Relaxed point defects in CdZn4Te5 (P3m1)

Each is one defect in a periodic cell, named by the atoms that it adds and removes. Nearby atoms may have rearranged, and its site needn't be the most stable one. Unless it was free, the lattice is the bulk crystal's, which may come from another functional.

One Te vacancy (Cd8Te39Zn32, charge +2), relaxed in r2SCAN+rVV10:
79
Lattice="8.68 0 0 4.34 7.5171 0 0 0 35.9829" pbc="T T T"
Te 6.416 3.774 2.736
Te 4.31 7.401 2.73
Te 8.657 7.498 2.727
Te 10.81 3.725 2.777
Zn 8.59 2.434 2.947
Zn 4.288 2.443 3.568
Zn 10.775 6.225 3.563
Zn 6.513 6.251 3.563
Te 10.807 6.346 6.245
Te 6.574 6.357 6.229
Te 4.415 2.443 6.251
Cd 2.574 3.991 7.613
Cd 4.358 0.025 7.67
Cd 6.215 4.02 7.654
Cd 4.361 7.169 7.664
Te 2.154 3.728 10.309
Te 6.494 3.73 10.349
Te 4.325 7.489 10.369
Te 8.666 7.487 10.393
Zn 8.657 2.47 11.248
Zn 4.297 2.461 11.286
Zn 6.493 6.219 11.295
Zn 10.812 6.203 11.29
Te 8.716 2.545 13.825
Te 4.376 2.547 13.858
Te 6.545 6.3 13.865
Te 10.89 6.296 13.861
Zn 0.05 0.054 14.754
Zn 4.392 0.052 14.754
Zn 2.219 3.807 14.758
Zn 6.561 3.809 14.756
Te 2.166 3.741 17.342
Te 6.51 3.739 17.341
Te 4.337 7.506 17.34
Te 8.677 7.5 17.341
Zn 4.327 2.473 18.223
Zn 8.668 2.475 18.231
Zn 6.495 6.232 18.221
Zn 10.837 6.233 18.222
Te 4.352 2.514 20.822
Te 8.693 2.514 20.827
Te 6.523 6.273 20.821
Te 10.862 6.273 20.821
Zn 0.023 0.017 21.69
Zn 4.364 0.019 21.691
Zn 2.195 3.778 21.691
Zn 6.532 3.778 21.69
Te 6.497 3.74 24.308
Te 10.837 3.739 24.309
Te 4.327 7.496 24.308
Te 8.667 7.499 24.31
Zn 4.318 2.477 25.156
Zn 8.657 2.473 25.151
Zn 6.488 6.234 25.156
Zn 10.828 6.233 25.156
Te 4.339 2.509 27.795
Te 8.678 2.505 27.79
Te 6.51 6.264 27.796
Te 10.851 6.264 27.795
Zn 0.008 0.011 28.622
Zn 4.349 0.01 28.614
Zn 6.52 3.766 28.623
Zn 10.853 3.765 28.621
Te 6.498 3.742 31.285
Te 10.824 3.742 31.281
Te 8.662 7.506 31.272
Te 13 7.514 31.284
Zn 4.312 2.487 32.058
Zn 8.654 2.486 32.113
Zn 6.481 6.243 32.056
Zn 10.824 6.241 32.056
Te 4.349 2.551 34.733
Te 6.563 6.317 34.725
Te 10.871 6.289 34.731
Te 8.689 2.535 34.801
Cd 0.044 0.004 35.83
Cd 4.4 0.066 35.847
Cd 6.511 3.836 35.834
Cd 2.209 3.813 35.871

One Te vacancy (Cd8Te39Zn32, charge -2), relaxed in r2SCAN+rVV10:
79
Lattice="8.68 0 0 4.34 7.5171 0 0 0 35.9829" pbc="T T T"
Cd 4.428 0.039 0.174
Cd 6.583 3.665 0.249
Cd 2.206 3.768 0.199
Te 4.315 7.194 2.697
Te 2.115 3.596 2.95
Te 8.644 7.454 2.934
Te 6.601 3.551 3.009
Zn 10.784 6.116 3.843
Zn 8.739 2.093 3.909
Zn 4.324 2.431 3.932
Zn 6.477 6.107 3.852
Cd 8.794 1.102 6.266
Te 6.423 6.422 6.421
Te 11.041 6.36 6.423
Te 4.303 2.878 6.504
Cd 4.415 0.203 7.221
Cd 7.173 3.724 7.321
Cd 10.043 3.763 7.325
Te 8.632 0.129 9.993
Te 4.295 0.042 10.158
Te 6.47 3.812 10.216
Te 10.81 3.836 10.21
Zn 6.374 6.349 10.927
Zn 10.873 6.371 10.947
Zn 4.293 2.544 10.971
Zn 8.638 2.524 11.047
Te 4.339 2.573 13.715
Te 6.504 6.352 13.682
Te 10.851 6.352 13.693
Te 8.68 2.574 13.755
Zn 4.344 0.078 14.547
Zn 6.512 3.857 14.536
Zn 10.866 3.855 14.536
Zn 8.688 0.072 14.562
Te 6.495 3.781 17.243
Te 10.84 3.78 17.244
Te 4.327 0.016 17.251
Te 8.669 0.015 17.26
Zn 4.32 2.512 18.103
Zn 8.659 2.515 18.1
Zn 6.492 6.268 18.112
Zn 10.829 6.268 18.11
Te 4.342 2.507 20.785
Te 8.682 2.509 20.782
Te 6.512 6.266 20.789
Te 10.851 6.267 20.788
Zn 0.01 0.011 21.663
Zn 4.351 0.01 21.667
Zn 2.18 3.768 21.663
Zn 6.521 3.767 21.664
Te 2.161 3.727 24.317
Te 6.503 3.726 24.316
Te 4.332 7.484 24.317
Te 8.671 7.484 24.32
Zn 4.323 2.46 25.208
Zn 8.662 2.458 25.212
Zn 6.49 6.217 25.213
Zn 10.833 6.219 25.214
Te 4.35 2.481 27.838
Te 8.694 2.466 27.845
Te 6.516 6.231 27.846
Te 10.858 6.236 27.848
Zn 6.538 3.733 28.748
Zn 8.697 7.506 28.745
Zn 2.19 3.739 28.751
Zn 4.362 7.492 28.774
Te 2.151 3.673 31.362
Te 6.498 3.655 31.36
Te 4.332 7.424 31.389
Te 8.655 7.446 31.356
Zn 4.307 2.411 32.298
Zn 8.652 2.405 32.31
Zn 6.497 6.14 32.286
Zn 10.799 6.162 32.27
Te 10.862 6.225 34.849
Te 8.732 2.428 34.895
Te 4.364 2.519 34.89
Te 6.68 6.116 34.865
Cd 4.482 7.379 35.966

One Te vacancy (Cd8Te39Zn32, charge -1, atomic moments summing to 0.5 μB), relaxed in r2SCAN+rVV10:
79
Lattice="8.68 0 0 4.34 7.5171 0 0 0 35.9829" pbc="T T T"
Cd 4.456 7.433 0.042
Cd 4.42 0.021 0.119
Cd 2.173 3.722 0.193
Cd 6.582 3.682 0.236
Te 4.318 7.207 2.802
Te 8.647 7.457 2.904
Te 2.092 3.584 2.98
Te 6.58 3.577 3.027
Zn 10.744 6.109 3.833
Zn 8.687 2.118 3.89
Zn 4.315 2.412 3.896
Zn 6.524 6.124 3.865
Te 6.414 6.43 6.429
Te 10.997 6.364 6.41
Cd 8.724 1.103 6.482
Te 4.325 2.827 6.473
Cd 4.394 0.183 7.308
Cd 7.07 3.735 7.335
Cd 10.243 3.704 7.317
Te 8.644 0.137 9.922
Te 4.308 0.042 10.169
Te 6.516 3.81 10.182
Te 10.808 3.835 10.176
Zn 6.372 6.359 10.928
Zn 10.897 6.378 10.948
Zn 4.306 2.548 10.957
Zn 8.664 2.493 11.074
Te 6.505 6.352 13.647
Te 4.348 2.588 13.665
Te 8.687 2.57 13.736
Te 10.863 6.348 13.656
Zn 4.353 0.086 14.521
Zn 6.519 3.864 14.539
Zn 10.875 3.855 14.54
Zn 8.697 0.066 14.569
Te 4.329 0.022 17.21
Te 8.672 0.018 17.239
Te 6.497 3.783 17.223
Te 10.842 3.783 17.224
Zn 4.321 2.512 18.098
Zn 8.659 2.517 18.096
Zn 6.498 6.27 18.103
Zn 10.827 6.274 18.101
Te 4.343 2.509 20.768
Te 8.683 2.512 20.768
Te 6.515 6.269 20.771
Te 10.852 6.269 20.769
Zn 0.013 0.013 21.653
Zn 4.353 0.013 21.659
Zn 2.183 3.771 21.656
Zn 6.522 3.77 21.656
Te 2.161 3.725 24.313
Te 6.502 3.725 24.312
Te 4.332 7.484 24.311
Te 8.672 7.483 24.314
Zn 4.321 2.458 25.204
Zn 8.661 2.457 25.208
Zn 6.491 6.217 25.207
Zn 10.833 6.218 25.207
Te 4.345 2.472 27.847
Te 8.691 2.461 27.853
Te 6.521 6.227 27.853
Te 10.855 6.23 27.854
Zn 2.187 3.733 28.747
Zn 6.531 3.728 28.741
Zn 4.361 7.482 28.762
Zn 8.698 7.498 28.754
Te 2.151 3.677 31.382
Te 6.497 3.668 31.375
Te 4.336 7.425 31.398
Te 8.668 7.446 31.389
Zn 4.31 2.42 32.297
Zn 8.651 2.407 32.283
Zn 6.501 6.152 32.291
Zn 10.818 6.165 32.29
Te 8.704 2.437 34.899
Te 4.361 2.523 34.918
Te 6.627 6.142 34.901
Te 10.884 6.198 34.9

One Cd vacancy (Cd7Te40Zn32, charge -2), relaxed in r2SCAN+rVV10:
79
Lattice="8.68 0 0 4.34 7.5171 0 0 0 35.9829" pbc="T T T"
Cd 0.053 0.063 0.132
Cd 4.38 0.072 0.142
Cd 2.21 3.826 0.146
Cd 6.581 3.832 0.196
Te 6.513 3.748 2.947
Te 10.795 3.701 2.89
Te 12.939 7.445 2.857
Te 8.615 7.493 2.886
Zn 4.299 2.468 3.813
Zn 8.648 2.396 3.913
Zn 10.722 6.175 3.87
Zn 6.436 6.257 3.912
Te 4.466 2.628 6.376
Te 10.97 6.383 6.402
Te 8.773 2.057 6.464
Te 6.197 6.562 6.454
Cd 6.918 3.994 7.131
Cd 4.301 0 7.286
Cd 10.765 3.8 7.269
Te 4.328 7.494 10.001
Te 6.523 3.753 10.107
Te 10.821 3.747 10.181
Te 8.669 7.48 10.188
Zn 4.341 2.49 10.899
Zn 8.641 2.394 10.954
Zn 6.412 6.257 10.954
Zn 10.912 6.274 10.954
Te 4.366 2.532 13.66
Te 8.702 2.517 13.689
Te 6.531 6.284 13.69
Te 10.874 6.283 13.689
Zn 0.031 0.024 14.524
Zn 4.372 0.038 14.509
Zn 2.202 3.783 14.512
Zn 6.543 3.785 14.516
Te 2.173 3.74 17.226
Te 6.51 3.741 17.228
Te 4.34 7.5 17.232
Te 8.68 7.506 17.224
Zn 4.333 2.479 18.091
Zn 8.673 2.477 18.084
Zn 6.504 6.237 18.084
Zn 10.841 6.235 18.083
Te 4.342 2.509 20.774
Te 8.683 2.509 20.768
Te 6.513 6.267 20.768
Te 10.852 6.267 20.767
Zn 0.012 0.013 21.646
Zn 4.351 0.012 21.65
Zn 6.523 3.772 21.65
Zn 2.18 3.772 21.65
Te 2.162 3.739 24.309
Te 6.504 3.739 24.308
Te 4.332 7.496 24.305
Te 8.673 7.496 24.308
Zn 4.324 2.472 25.2
Zn 8.664 2.47 25.202
Zn 6.493 6.231 25.202
Zn 10.833 6.231 25.203
Te 4.342 2.511 27.833
Te 8.682 2.508 27.836
Te 6.511 6.27 27.836
Te 10.851 6.267 27.837
Zn 0.012 0.015 28.749
Zn 4.353 0.019 28.748
Zn 2.184 3.773 28.748
Zn 6.524 3.775 28.741
Te 6.482 3.74 31.355
Te 10.825 3.736 31.363
Te 8.648 7.508 31.363
Te 12.988 7.495 31.363
Zn 4.303 2.478 32.306
Zn 8.634 2.472 32.283
Zn 6.467 6.228 32.284
Zn 10.795 6.226 32.287
Te 4.383 2.569 34.893
Te 8.703 2.552 34.867
Te 6.543 6.298 34.868
Te 10.869 6.311 34.869

One Cd vacancy (Cd7Te40Zn32, charge -1, atomic moments summing to 0.6 μB), relaxed in r2SCAN+rVV10:
79
Lattice="8.68 0 0 4.34 7.5171 0 0 0 35.9829" pbc="T T T"
Cd 0.049 0.055 0.071
Cd 4.378 0.063 0.112
Cd 2.207 3.82 0.117
Cd 6.565 3.815 0.142
Te 12.955 7.457 2.832
Te 6.491 3.724 2.922
Te 10.781 3.705 2.895
Te 8.608 7.481 2.891
Zn 4.284 2.463 3.762
Zn 10.765 6.202 3.782
Zn 8.625 2.405 3.877
Zn 6.427 6.223 3.856
Te 8.77 2.092 6.449
Te 4.417 2.635 6.353
Te 10.972 6.398 6.36
Te 6.272 6.519 6.43
Cd 6.88 3.955 7.251
Cd 4.358 0.072 7.427
Cd 10.8 3.834 7.405
Te 4.322 7.483 9.963
Te 6.528 3.751 10.131
Te 10.814 3.746 10.226
Te 8.666 7.478 10.239
Zn 8.625 2.35 11.003
Zn 4.342 2.492 10.963
Zn 6.372 6.256 11.005
Zn 10.93 6.282 11.014
Te 4.37 2.536 13.665
Te 8.701 2.516 13.688
Te 6.527 6.29 13.689
Te 10.876 6.287 13.699
Zn 4.371 0.04 14.534
Zn 2.203 3.785 14.535
Zn 6.548 3.793 14.544
Zn 0.032 0.029 14.562
Te 2.173 3.74 17.216
Te 6.512 3.743 17.223
Te 4.341 7.5 17.234
Te 8.68 7.504 17.216
Zn 4.333 2.478 18.097
Zn 8.674 2.479 18.096
Zn 6.504 6.236 18.096
Zn 10.84 6.234 18.093
Te 4.341 2.508 20.765
Te 8.681 2.509 20.764
Te 6.512 6.266 20.764
Te 10.85 6.266 20.762
Zn 0.01 0.012 21.645
Zn 4.35 0.011 21.648
Zn 2.18 3.771 21.649
Zn 6.52 3.77 21.649
Te 2.163 3.738 24.304
Te 6.503 3.738 24.304
Te 4.333 7.497 24.301
Te 8.673 7.497 24.303
Zn 4.324 2.473 25.19
Zn 8.664 2.472 25.191
Zn 6.494 6.232 25.191
Zn 10.835 6.231 25.191
Te 4.342 2.51 27.833
Te 8.683 2.508 27.833
Te 6.511 6.269 27.833
Te 10.852 6.268 27.834
Zn 0.013 0.015 28.733
Zn 4.353 0.017 28.727
Zn 2.184 3.774 28.727
Zn 6.523 3.773 28.723
Te 6.484 3.742 31.356
Te 10.828 3.741 31.361
Te 8.653 7.509 31.36
Te 12.993 7.498 31.366
Zn 4.305 2.482 32.273
Zn 8.642 2.479 32.255
Zn 6.476 6.233 32.257
Zn 10.803 6.233 32.259
Te 4.37 2.558 34.889
Te 8.704 2.554 34.864
Te 6.547 6.288 34.867
Te 10.864 6.302 34.869

One Zn vacancy (Cd8Te40Zn31, charge -2), relaxed in r2SCAN+rVV10:
79
Lattice="8.68 0 0 4.34 7.5171 0 0 0 35.9829" pbc="T T T"
Cd 4.371 0.059 0.12
Cd 2.265 3.854 0.149
Cd 8.708 0.075 0.181
Cd 6.538 3.814 0.178
Te 8.603 0.224 2.904
Te 6.628 3.592 2.889
Te 10.76 3.705 2.853
Te 8.602 7.468 2.865
Zn 4.318 2.568 3.503
Zn 6.247 6.118 3.471
Zn 10.916 6.214 3.499
Te 8.692 2.548 6.063
Te 6.497 6.282 6.221
Te 4.342 2.61 6.254
Te 10.915 6.259 6.253
Cd 4.382 0.059 7.224
Cd 8.722 0.157 7.333
Cd 6.633 3.766 7.344
Cd 10.756 3.74 7.376
Te 2.164 3.741 10.246
Te 6.509 3.734 10.229
Te 4.334 7.499 10.221
Te 8.67 7.499 10.166
Zn 4.33 2.461 11.037
Zn 6.503 6.237 11.036
Zn 10.824 6.249 11.035
Zn 8.67 2.47 11.062
Te 4.361 2.516 13.742
Te 6.531 6.281 13.741
Te 10.867 6.285 13.741
Te 8.702 2.523 13.759
Zn 0.03 0.024 14.595
Zn 4.368 0.025 14.601
Zn 2.205 3.788 14.592
Zn 6.538 3.786 14.595
Te 2.171 3.747 17.272
Te 6.509 3.747 17.273
Te 4.34 7.504 17.274
Te 8.68 7.506 17.277
Zn 4.331 2.481 18.148
Zn 8.671 2.48 18.144
Zn 6.502 6.239 18.148
Zn 10.842 6.238 18.147
Te 4.349 2.51 20.798
Te 8.689 2.51 20.796
Te 6.519 6.268 20.798
Te 10.859 6.268 20.798
Zn 0.02 0.016 21.689
Zn 4.36 0.015 21.69
Zn 2.19 3.774 21.69
Zn 6.531 3.774 21.689
Te 6.496 3.738 24.317
Te 10.836 3.739 24.319
Te 8.665 7.496 24.319
Te 13.006 7.497 24.318
Zn 4.314 2.47 25.23
Zn 8.654 2.471 25.229
Zn 6.482 6.228 25.228
Zn 10.823 6.231 25.23
Te 4.343 2.507 27.841
Te 8.683 2.509 27.838
Te 6.511 6.266 27.838
Te 10.853 6.271 27.841
Zn 0.018 0.018 28.772
Zn 4.352 0.013 28.77
Zn 2.187 3.776 28.765
Zn 6.528 3.775 28.769
Te 6.484 3.74 31.361
Te 10.823 3.743 31.356
Te 8.643 7.492 31.362
Te 12.99 7.508 31.363
Zn 4.297 2.469 32.279
Zn 8.639 2.479 32.32
Zn 6.452 6.226 32.309
Zn 10.805 6.234 32.285
Te 4.375 2.542 34.842
Te 10.875 6.327 34.848
Te 8.722 2.574 34.875
Te 6.508 6.3 34.877

One interstitial Te atom (Cd8Te41Zn32, charge -2), loosely relaxed in r2SCAN+rVV10:
81
Lattice="8.68 0 0 4.34 7.5171 0 0 0 35.9829" pbc="T T T"
Cd 6.599 3.022 0.448
Te 7.289 0.464 2.165
Te 1.626 0.47 2.419
Te 4.47 0.198 2.684
Te 10.793 4.085 2.749
Te 6.648 4.04 3.047
Zn 4.355 2.748 3.322
Zn 8.759 2.395 3.523
Zn 5.415 6.09 4.104
Zn 11.763 6.11 4.073
Te 4.414 2.751 6.137
Te 8.803 2.365 6.244
Te 10.593 6.362 6.445
Te 6.531 6.481 6.473
Cd 6.736 3.88 7.24
Cd 2.225 3.804 7.401
Cd 4.28 0.416 7.542
Cd 12.866 7.434 7.534
Te 6.524 3.792 10.203
Te 2.186 3.785 10.29
Te 8.678 0.043 10.365
Te 4.344 0.078 10.382
Zn 8.66 2.566 11.129
Zn 6.514 6.262 11.109
Zn 10.839 6.276 11.132
Zn 4.367 2.574 11.168
Te 4.385 2.594 13.837
Te 8.716 2.579 13.814
Te 6.557 6.326 13.801
Te 10.892 6.327 13.82
Zn 0.058 0.075 14.648
Zn 4.394 0.081 14.646
Zn 6.567 3.846 14.681
Zn 10.894 3.839 14.671
Te 4.338 0.013 17.306
Te 8.681 0.012 17.305
Te 6.515 3.769 17.331
Te 10.85 3.771 17.323
Zn 4.33 2.502 18.174
Zn 8.673 2.499 18.179
Zn 6.498 6.267 18.175
Zn 10.838 6.268 18.17
Te 4.348 2.512 20.809
Te 8.692 2.511 20.812
Te 6.518 6.271 20.809
Te 10.86 6.273 20.806
Zn 0.019 0.015 21.694
Zn 4.36 0.014 21.69
Zn 2.19 3.778 21.694
Zn 6.53 3.773 21.69
Te 2.149 3.719 24.311
Te 6.489 3.704 24.305
Te 4.321 7.467 24.31
Te 8.66 7.463 24.305
Zn 4.303 2.437 25.195
Zn 8.649 2.442 25.21
Zn 6.477 6.195 25.205
Zn 10.818 6.207 25.225
Te 4.36 2.464 27.789
Te 8.72 2.472 27.806
Te 6.538 6.212 27.8
Te 10.871 6.249 27.824
Zn 2.229 3.749 28.715
Zn 6.544 3.71 28.692
Zn 4.406 7.497 28.729
Zn 8.695 7.501 28.73
Te 2.185 3.651 31.295
Te 6.503 3.674 31.267
Te 4.369 7.415 31.308
Te 8.656 7.466 31.314
Zn 8.647 2.405 32.178
Zn 10.801 6.14 32.159
Zn 4.364 2.433 32.28
Zn 6.523 6.152 32.281
Te 8.835 2.668 34.731
Te 11.064 6.525 34.652
Te 6.678 5.736 34.804
Te 4.312 2.434 34.863
Cd 0.571 0.119 35.763
Cd 8.678 7.332 35.901
Cd 11.001 4.096 35.962

One interstitial Te atom (Cd8Te41Zn32, charge -1, atomic moments summing to 0.6 μB), loosely relaxed in r2SCAN+rVV10:
81
Lattice="8.68 0 0 4.34 7.5171 0 0 0 35.9829" pbc="T T T"
Cd 6.451 3.904 0.085
Cd 10.829 3.964 0.052
Te 7.29 0.319 2.457
Te 1.637 0.385 2.499
Te 4.459 0.067 2.729
Te 10.776 3.936 2.829
Te 6.564 3.887 2.856
Zn 4.33 2.593 3.376
Zn 8.728 2.322 3.618
Zn 5.543 5.933 4.043
Zn 11.753 5.916 4.133
Te 4.336 2.702 6.141
Te 8.66 2.383 6.28
Te 6.55 6.356 6.426
Te 10.727 6.253 6.492
Cd 4.335 0.312 7.433
Cd 6.575 3.809 7.42
Cd 2.128 3.685 7.478
Cd 12.975 7.442 7.57
Te 4.317 0.022 10.271
Te 2.161 3.732 10.304
Te 6.501 3.74 10.271
Te 13.003 7.512 10.373
Zn 6.506 6.232 11.132
Zn 10.796 6.241 11.125
Zn 4.331 2.489 11.17
Zn 8.653 2.505 11.171
Te 4.373 2.559 13.815
Te 8.709 2.557 13.819
Te 6.546 6.308 13.794
Te 10.871 6.306 13.792
Zn 0.037 0.052 14.646
Zn 4.383 0.059 14.658
Zn 2.212 3.822 14.668
Zn 6.554 3.823 14.672
Te 4.348 0.001 17.302
Te 2.178 3.76 17.309
Te 6.518 3.761 17.312
Te 4.346 7.515 17.291
Zn 4.338 2.493 18.173
Zn 8.678 2.488 18.168
Zn 6.506 6.257 18.17
Zn 10.848 6.254 18.17
Te 4.372 2.514 20.805
Te 8.712 2.514 20.801
Te 6.543 6.275 20.802
Te 10.884 6.274 20.802
Zn 0.044 0.019 21.683
Zn 4.384 0.018 21.683
Zn 2.212 3.779 21.68
Zn 6.554 3.779 21.68
Te 2.181 3.728 24.302
Te 6.524 3.726 24.301
Te 4.358 7.482 24.304
Te 8.697 7.48 24.303
Zn 4.34 2.459 25.177
Zn 8.682 2.46 25.183
Zn 6.517 6.217 25.194
Zn 10.857 6.219 25.194
Te 4.385 2.493 27.788
Te 8.731 2.492 27.794
Te 6.566 6.251 27.805
Te 10.907 6.254 27.805
Zn 0.073 0.006 28.701
Zn 4.411 0.006 28.695
Zn 6.567 3.75 28.677
Zn 2.231 3.757 28.686
Te 2.183 3.72 31.291
Te 6.523 3.709 31.282
Te 4.38 7.5 31.302
Te 8.711 7.504 31.296
Zn 6.536 6.201 32.145
Zn 4.34 2.477 32.22
Zn 8.682 2.475 32.219
Zn 10.863 6.213 32.158
Te 6.741 6.292 34.706
Te 11.092 6.371 34.713
Te 4.303 2.621 34.815
Te 8.657 2.679 34.808
Cd 4.594 0.097 35.924
Cd 0.323 0.161 35.928

One interstitial Cd atom (Cd9Te40Zn32, charge +2), relaxed in r2SCAN+rVV10:
81
Lattice="8.68 0 0 4.34 7.5171 0 0 0 35.9829" pbc="T T T"
Cd 4.472 0.006 0.129
Cd 0.144 0.117 0.082
Cd 10.877 3.934 0.128
Cd 6.383 3.702 0.296
Te 12.992 7.486 2.829
Te 10.82 3.731 2.86
Te 8.649 7.486 2.864
Te 6.476 3.721 2.99
Zn 4.261 2.44 3.799
Zn 8.676 2.424 3.781
Zn 10.803 6.216 3.767
Zn 6.453 6.264 3.779
Te 8.719 2.546 6.347
Te 6.544 6.315 6.347
Te 10.892 6.313 6.335
Te 4.36 2.544 6.365
Cd 6.559 3.819 7.544
Cd 0.051 0.06 7.56
Cd 4.399 0.051 7.559
Cd 2.215 3.831 7.559
Te 2.158 3.732 10.315
Te 6.501 3.73 10.304
Te 4.329 7.488 10.314
Te 8.67 7.485 10.314
Zn 4.319 2.463 11.177
Zn 8.657 2.463 11.181
Zn 6.487 6.219 11.181
Zn 10.829 6.222 11.187
Te 4.366 2.535 13.792
Te 8.705 2.534 13.795
Te 6.536 6.293 13.796
Te 10.875 6.292 13.799
Zn 0.038 0.042 14.658
Zn 4.376 0.043 14.657
Zn 2.207 3.797 14.658
Zn 6.547 3.8 14.658
Te 2.166 3.745 17.285
Te 6.506 3.746 17.285
Te 4.336 7.505 17.285
Te 8.673 7.505 17.283
Zn 4.326 2.48 18.129
Zn 8.666 2.479 18.13
Zn 6.495 6.238 18.131
Zn 10.833 6.239 18.124
Te 4.339 2.505 20.773
Te 8.681 2.506 20.776
Te 6.511 6.263 20.777
Te 10.851 6.265 20.768
Zn 0.007 0.007 21.595
Zn 4.352 0.008 21.597
Zn 2.18 3.77 21.598
Zn 6.517 3.765 21.6
Te 2.164 3.75 24.264
Te 6.501 3.737 24.265
Te 4.331 7.496 24.262
Te 8.678 7.496 24.263
Zn 4.318 2.472 25.07
Zn 8.672 2.476 25.058
Zn 6.499 6.238 25.057
Zn 10.839 6.241 25.091
Te 8.692 2.506 27.744
Te 6.514 6.276 27.743
Te 4.327 2.499 27.757
Te 10.86 6.271 27.803
Zn 6.516 3.766 28.466
Zn 0.03 0.022 28.555
Zn 4.341 0.008 28.564
Zn 2.174 3.762 28.565
Te 6.453 3.721 31.162
Te 10.803 3.771 31.28
Te 8.661 7.473 31.279
Te 13.012 7.509 31.281
Zn 4.343 2.505 32.084
Zn 8.547 2.551 32.109
Zn 6.49 6.113 32.108
Zn 10.831 6.251 32.236
Cd 2.055 1.186 33.408
Te 4.28 2.51 34.79
Te 8.616 2.704 34.82
Te 6.63 6.128 34.822
Te 10.979 6.377 34.828

One interstitial Zn atom (Cd8Te40Zn33, charge +2), relaxed in r2SCAN+rVV10:
81
Lattice="8.68 0 0 4.34 7.5171 0 0 0 35.9829" pbc="T T T"
Cd 4.389 0.136 0.091
Cd 6.419 3.741 0.138
Cd 2.268 3.787 0.091
Cd 8.677 0.1 0.449
Te 10.824 3.728 2.832
Te 8.664 7.469 2.828
Te 6.467 3.712 2.882
Te 4.329 7.497 3.104
Zn 4.273 2.43 3.769
Zn 8.646 2.537 3.821
Zn 6.54 6.176 3.81
Zn 10.766 6.182 3.81
Te 4.348 2.532 6.332
Te 8.699 2.612 6.38
Te 6.582 6.301 6.371
Te 10.908 6.307 6.367
Cd 0.088 0.1 7.53
Cd 4.426 0.062 7.585
Cd 2.233 3.826 7.592
Cd 6.497 3.814 7.579
Te 2.176 3.732 10.336
Te 6.507 3.736 10.324
Te 4.343 7.493 10.29
Te 8.686 7.495 10.331
Zn 4.336 2.468 11.207
Zn 8.669 2.461 11.183
Zn 6.498 6.232 11.185
Zn 10.848 6.229 11.193
Te 4.375 2.533 13.812
Te 8.715 2.537 13.794
Te 6.545 6.295 13.796
Te 10.89 6.297 13.802
Zn 0.048 0.046 14.659
Zn 4.385 0.035 14.66
Zn 2.212 3.802 14.657
Zn 6.555 3.801 14.659
Te 2.174 3.754 17.282
Te 6.519 3.753 17.284
Te 4.348 7.512 17.284
Te 8.687 7.508 17.285
Zn 4.337 2.489 18.106
Zn 8.679 2.488 18.12
Zn 6.508 6.247 18.119
Zn 10.851 6.249 18.115
Te 4.365 2.518 20.752
Te 8.706 2.518 20.768
Te 6.535 6.279 20.767
Te 10.88 6.28 20.761
Zn 0.034 0.022 21.587
Zn 4.376 0.023 21.572
Zn 2.207 3.782 21.57
Zn 6.54 3.779 21.569
Te 6.509 3.747 24.236
Te 2.185 3.757 24.24
Te 8.689 7.512 24.242
Te 4.347 7.516 24.266
Zn 8.682 2.513 25.036
Zn 6.521 6.239 25.039
Zn 4.337 2.487 25.054
Zn 10.842 6.246 25.058
Te 4.354 2.514 27.744
Te 8.7 2.606 27.736
Te 6.581 6.252 27.739
Te 10.871 6.281 27.76
Zn 0.063 0.065 28.148
Zn 4.381 0.045 28.594
Zn 2.232 3.786 28.594
Zn 6.498 3.768 28.576
Te 4.335 7.491 31.171
Te 2.178 3.72 31.271
Te 6.478 3.731 31.251
Te 8.663 7.515 31.27
Zn 4.332 2.471 32.135
Zn 8.649 2.542 32.062
Zn 6.557 6.187 32.106
Zn 10.774 6.203 32.062
Zn 0.097 0.061 33.756
Te 4.331 2.536 34.751
Te 8.676 2.575 34.801
Te 6.536 6.27 34.829
Te 10.902 6.317 34.79

Cd in place of one Te atom (Cd9Te39Zn32, charge +2), relaxed in r2SCAN+rVV10:
80
Lattice="8.68 0 0 4.34 7.5171 0 0 0 35.9829" pbc="T T T"
Te 8.649 7.486 2.743
Te 10.821 3.731 2.8
Te 6.437 3.767 2.793
Te 4.315 7.435 2.794
Zn 8.611 2.454 3.201
Zn 4.294 2.429 3.603
Zn 10.776 6.234 3.611
Zn 6.512 6.251 3.641
Cd 8.736 2.57 6.034
Te 4.372 2.473 6.269
Te 6.541 6.301 6.278
Te 10.826 6.326 6.271
Cd 4.342 0.016 7.621
Cd 2.331 3.867 7.55
Cd 6.402 3.864 7.594
Cd 4.357 7.414 7.596
Te 2.157 3.727 10.287
Te 6.515 3.719 10.319
Te 13.009 7.511 10.327
Te 8.669 7.484 10.352
Zn 4.31 2.46 11.23
Zn 8.673 2.476 11.248
Zn 6.488 6.218 11.234
Zn 10.823 6.212 11.232
Te 4.37 2.547 13.816
Te 8.712 2.541 13.827
Te 6.537 6.296 13.822
Te 10.888 6.294 13.819
Zn 0.044 0.045 14.731
Zn 4.385 0.048 14.714
Zn 2.214 3.806 14.732
Zn 6.55 3.808 14.73
Te 2.165 3.74 17.324
Te 6.504 3.74 17.324
Te 4.334 7.5 17.324
Te 8.674 7.498 17.312
Zn 4.324 2.471 18.202
Zn 8.664 2.474 18.204
Zn 6.494 6.233 18.202
Zn 10.831 6.233 18.201
Te 4.35 2.511 20.811
Te 8.69 2.511 20.812
Te 6.521 6.269 20.811
Te 10.86 6.27 20.81
Zn 0.021 0.015 21.684
Zn 4.361 0.016 21.684
Zn 2.191 3.775 21.683
Zn 6.53 3.774 21.684
Te 2.158 3.738 24.309
Te 6.497 3.738 24.309
Te 4.328 7.496 24.31
Te 8.668 7.497 24.31
Zn 4.318 2.474 25.16
Zn 8.658 2.473 25.159
Zn 6.489 6.232 25.161
Zn 10.828 6.231 25.16
Te 4.34 2.506 27.803
Te 8.681 2.505 27.801
Te 6.511 6.264 27.805
Te 10.852 6.262 27.803
Zn 0.009 0.009 28.637
Zn 4.352 0.009 28.638
Zn 2.178 3.766 28.641
Zn 6.52 3.766 28.637
Te 10.832 3.748 31.305
Te 6.497 3.75 31.299
Te 8.669 7.512 31.303
Te 13.007 7.509 31.299
Zn 4.318 2.494 32.104
Zn 8.654 2.485 32.111
Zn 6.488 6.247 32.098
Zn 10.831 6.245 32.104
Te 8.703 2.542 34.792
Te 4.366 2.556 34.784
Te 6.534 6.309 34.767
Te 10.879 6.306 34.781
Cd 0.043 0.044 35.89
Cd 4.375 0.057 35.88
Cd 2.206 3.815 35.89
Cd 6.548 3.824 35.887
